Relaxed crystal structures

MnFe5B3 (I4/mcm), relaxed in r2SCAN:
{"group": "I4/mcm", "cell": {"a": 5.376, "c": 11.825}, "sites": [["Mn", "4c", 0, 0, 0], ["Fe", "4a", 0, 0, 0.25], ["Fe", "16l", 0.1776, 0.6776, 0.1209], ["B", "4b", 0, 0.5, 0.25], ["B", "8h", 0.3839, 0.8839, 0]]}

MnFe5B3 (Fmmm), relaxed in r2SCAN:
{"group": "Fmmm", "cell": {"a": 21.752, "b": 7.219, "c": 4.255}, "sites": [["Mn", "8g", 0.3888, 0, 0], ["Fe", "8g", 0.0551, 0, 0], ["Fe", "8g", 0.276, 0, 0], ["Fe", "8h", 0, 0.332, 0], ["Fe", "16o", 0.3334, 0.3329, 0], ["B", "8f", 0.25, 0.25, 0.25], ["B", "16l", 0.0833, 0.25, 0.25]]}

MnFe5B3 (C222), relaxed in r2SCAN:
{"group": "C222", "cell": {"a": 4.198, "b": 7.271, "c": 10.965}, "sites": [["Mn", "4k", 0.25, 0.25, 0.2231], ["Fe", "4k", 0.25, 0.25, 0.4462], ["Fe", "4j", 0, 0.5, 0.1095], ["Fe", "4g", 0, 0.1667, 0], ["Fe", "8l", 0.2506, 0.9169, 0.3333], ["B", "2d", 0, 0, 0.5], ["B", "2c", 0.5, 0, 0.5], ["B", "4i", 0, 0, 0.1666], ["B", "4k", 0.25, 0.25, 0.8332]]}

MnFe5B3 (Cmcm), relaxed in r2SCAN:
{"group": "Cmcm", "cell": {"a": 2.918, "b": 39.916, "c": 2.912}, "sites": [["Mn", "4c", 0, 0.5285, 0.25], ["Fe", "4c", 0, 0.9319, 0.25], ["Fe", "4c", 0, 0.1248, 0.25], ["Fe", "4c", 0, 0.3371, 0.25], ["Fe", "4c", 0, 0.1975, 0.25], ["Fe", "4c", 0, 0.2675, 0.25], ["B", "4c", 0, 0.9872, 0.25], ["B", "4c", 0, 0.5835, 0.25], ["B", "4c", 0, 0.3912, 0.25]]}

MnFe5B3 (P4/mbm), relaxed in r2SCAN:
{"group": "P4/mbm", "cell": {"a": 5.135, "c": 12.705}, "sites": [["Mn", "4g", 0.1682, 0.6682, 0], ["Fe", "8k", 0.3352, 0.8352, 0.1696], ["Fe", "8k", 0.1674, 0.6674, 0.335], ["Fe", "4h", 0.3321, 0.8321, 0.5], ["B", "4e", 0, 0, 0.091], ["B", "4e", 0, 0, 0.2518], ["B", "4e", 0, 0, 0.4175]]}

MnFe5B3 (C2/m), relaxed in r2SCAN:
{"group": "C2/m", "cell": {"a": 28.635, "b": 2.915, "c": 4.102, "beta": 94.26}, "sites": [["Mn", "4i", 0.3122, 0, 0.9053], ["Fe", "4i", 0.4031, 0, 0.2041], ["Fe", "4i", 0.2162, 0, 0.5966], ["Fe", "4i", 0.1158, 0, 0.2871], ["Fe", "4i", 0.9689, 0, 0.2358], ["Fe", "4i", 0.4615, 0, 0.7325], ["B", "4i", 0.7567, 0, 0.8872], ["B", "4i", 0.8522, 0, 0.199], ["B", "4i", 0.6603, 0, 0.5698]]}

MnFe5B3 (Amm2), relaxed in r2SCAN:
{"group": "Amm2", "cell": {"a": 2.949, "b": 9.945, "c": 5.794}, "sites": [["Mn", "2b", 0.5, 0, 0.595], ["Fe", "4e", 0.5, 0.291, 0.685], ["Fe", "2a", 0, 0, 0.2518], ["Fe", "4d", 0, 0.1307, 0.8758], ["B", "2b", 0.5, 0, 0.0023], ["B", "4d", 0, 0.3362, -0.0043]]}

MnFe5B3 (P-1), relaxed in r2SCAN:
{"group": "P-1", "cell": {"a": 4.192, "b": 4.202, "c": 9.972, "alpha": 82.68, "beta": 82.59, "gamma": 74.75}, "sites": [["Mn", "2i", 0.0682, 0.2167, 0.0564], ["Fe", "2i", 0.1108, 0.2896, 0.7753], ["Fe", "2i", 0.223, 0.0439, 0.558], ["Fe", "2i", 0.2687, 0.1111, 0.2828], ["Fe", "2i", 0.4, 0.5504, 0.3876], ["Fe", "2i", 0.4405, 0.6206, 0.1092], ["B", "2i", 0.0751, 0.5747, 0.5747], ["B", "2i", 0.2579, 0.7574, 0.7573], ["B", "2i", 0.4079, 0.907, 0.9063]]}
